Relaxed surfaces of CNb2S2 (R-3m)

Miller indices refer to the conventional cell with roughly a = 3.3 Å, c = 26.1 Å. A slab's termination, or an adsorbate's site, needn't be the most stable one. Unless it was free, the lattice is the bulk crystal's, which may come from another functional.

A (0001) slab (2 C, 4 Nb and 4 S atoms), relaxed in r2SCAN:
10
Lattice="3.2912 0 0 -1.6456 2.8502 0 0 0 29.2348" pbc="T T F"
S 0 0 7.373
Nb 1.646 0.95 8.988
C 0 1.9 10.178
Nb 0 0 11.372
S 1.646 0.95 12.986
S 0 1.9 16.249
Nb 0 0 17.863
C 1.646 0.95 19.057
Nb 0 1.9 20.246
S 0 0 21.862
